Relaxed structures: P63/mmc MoSe2(0001) on P4/nmm LaCuOSe(100)

11 cells of MoSe2(0001) on 3 of LaCuOSe(100), with [5-4-10] along [001]; the film is strained by +3.6% and −1.9% in the plane and −0.1% along its normal. The learned potential PET-MAD placed the film on the substrate, for up to three pairs of terminations. DFT then relaxed up to 6 Å on each side of the interface, with the rest of the substrate held and the rest of the film rigid, and the same atoms of each slab alone.

The strained slab of P63/mmc MoSe2(0001) alone (44 Mo and 88 Se atoms), relaxed in r2SCAN+rVV10:
132
Lattice="0 8.7482 0 -12.1277 0 0 0 0 38.4" pbc="T T F"
Se -1.843 0.234 7.718
Se -10.663 1.029 7.718
Se -7.355 1.824 7.718
Se -4.048 2.619 7.718
Se -0.741 3.415 7.718
Se -9.56 4.21 7.718
Se -6.252 5.005 7.718
Se -2.945 5.801 7.718
Se -11.766 6.596 7.718
Se -8.458 7.392 7.718
Se -5.15 8.187 7.718
Mo -8.815 0.514 9.363
Mo -5.508 1.309 9.363
Mo -2.2 2.104 9.363
Mo -11.02 2.9 9.363
Mo -7.713 3.695 9.363
Mo -4.405 4.49 9.363
Mo -1.098 5.285 9.363
Mo -9.918 6.081 9.363
Mo -6.61 6.876 9.363
Mo -3.303 7.671 9.363
Mo -12.123 8.467 9.363
Se -1.843 0.233 11.01
Se -10.663 1.029 11.01
Se -7.355 1.824 11.01
Se -4.047 2.619 11.01
Se -0.74 3.415 11.01
Se -9.56 4.21 11.01
Se -6.252 5.005 11.01
Se -2.945 5.8 11.01
Se -11.765 6.596 11.01
Se -8.457 7.391 11.01
Se -5.15 8.186 11.01
Se -8.778 0.532 14.278
Se -5.471 1.328 14.278
Se -2.163 2.123 14.278
Se -10.983 2.918 14.278
Se -7.676 3.714 14.278
Se -4.368 4.509 14.278
Se -1.06 5.304 14.278
Se -9.881 6.1 14.278
Se -6.573 6.895 14.278
Se -3.265 7.69 14.278
Se -12.086 8.485 14.278
Mo -1.806 0.252 15.929
Mo -10.626 1.047 15.929
Mo -7.319 1.842 15.929
Mo -4.011 2.638 15.929
Mo -0.704 3.433 15.929
Mo -9.524 4.228 15.929
Mo -6.216 5.023 15.929
Mo -2.909 5.819 15.929
Mo -11.729 6.614 15.929
Mo -8.421 7.409 15.929
Mo -5.114 8.205 15.929
Se -8.778 0.533 17.58
Se -5.47 1.328 17.58
Se -2.163 2.123 17.58
Se -10.983 2.918 17.58
Se -7.675 3.714 17.58
Se -4.368 4.509 17.58
Se -1.06 5.304 17.58
Se -9.88 6.1 17.58
Se -6.573 6.895 17.58
Se -3.265 7.69 17.58
Se -12.085 8.486 17.58
Se -1.813 0.254 20.829
Se -10.633 1.049 20.829
Se -7.326 1.845 20.829
Se -4.018 2.64 20.829
Se -0.711 3.435 20.829
Se -9.531 4.231 20.829
Se -6.223 5.026 20.829
Se -2.916 5.821 20.829
Se -11.736 6.616 20.829
Se -8.428 7.412 20.829
Se -5.121 8.207 20.829
Mo -8.785 0.535 22.48
Mo -5.478 1.33 22.48
Mo -2.17 2.126 22.48
Mo -10.99 2.921 22.48
Mo -7.683 3.716 22.48
Mo -4.375 4.512 22.48
Mo -1.068 5.307 22.48
Mo -9.888 6.102 22.48
Mo -6.58 6.897 22.48
Mo -3.273 7.693 22.48
Mo -12.093 8.488 22.48
Se -1.812 0.253 24.131
Se -10.633 1.048 24.131
Se -7.325 1.844 24.131
Se -4.018 2.639 24.131
Se -0.71 3.434 24.131
Se -9.53 4.23 24.131
Se -6.222 5.025 24.131
Se -2.915 5.82 24.131
Se -11.735 6.616 24.131
Se -8.428 7.411 24.131
Se -5.12 8.206 24.131
Se -8.751 0.549 27.418
Se -5.444 1.344 27.418
Se -2.136 2.14 27.418
Se -10.956 2.935 27.418
Se -7.649 3.73 27.418
Se -4.341 4.525 27.418
Se -1.034 5.321 27.418
Se -9.854 6.116 27.418
Se -6.546 6.911 27.418
Se -3.239 7.707 27.418
Se -12.059 8.502 27.418
Mo -1.778 0.268 29.059
Mo -10.598 1.063 29.059
Mo -7.291 1.859 29.059
Mo -3.983 2.654 29.059
Mo -0.676 3.449 29.059
Mo -9.496 4.245 29.059
Mo -6.188 5.04 29.059
Mo -2.881 5.835 29.059
Mo -11.701 6.631 29.059
Mo -8.393 7.426 29.059
Mo -5.086 8.221 29.059
Se -8.748 0.55 30.704
Se -5.441 1.346 30.704
Se -2.133 2.141 30.704
Se -10.953 2.936 30.704
Se -7.646 3.731 30.704
Se -4.338 4.527 30.704
Se -1.031 5.322 30.704
Se -9.851 6.117 30.704
Se -6.543 6.913 30.704
Se -3.236 7.708 30.704
Se -12.056 8.503 30.704
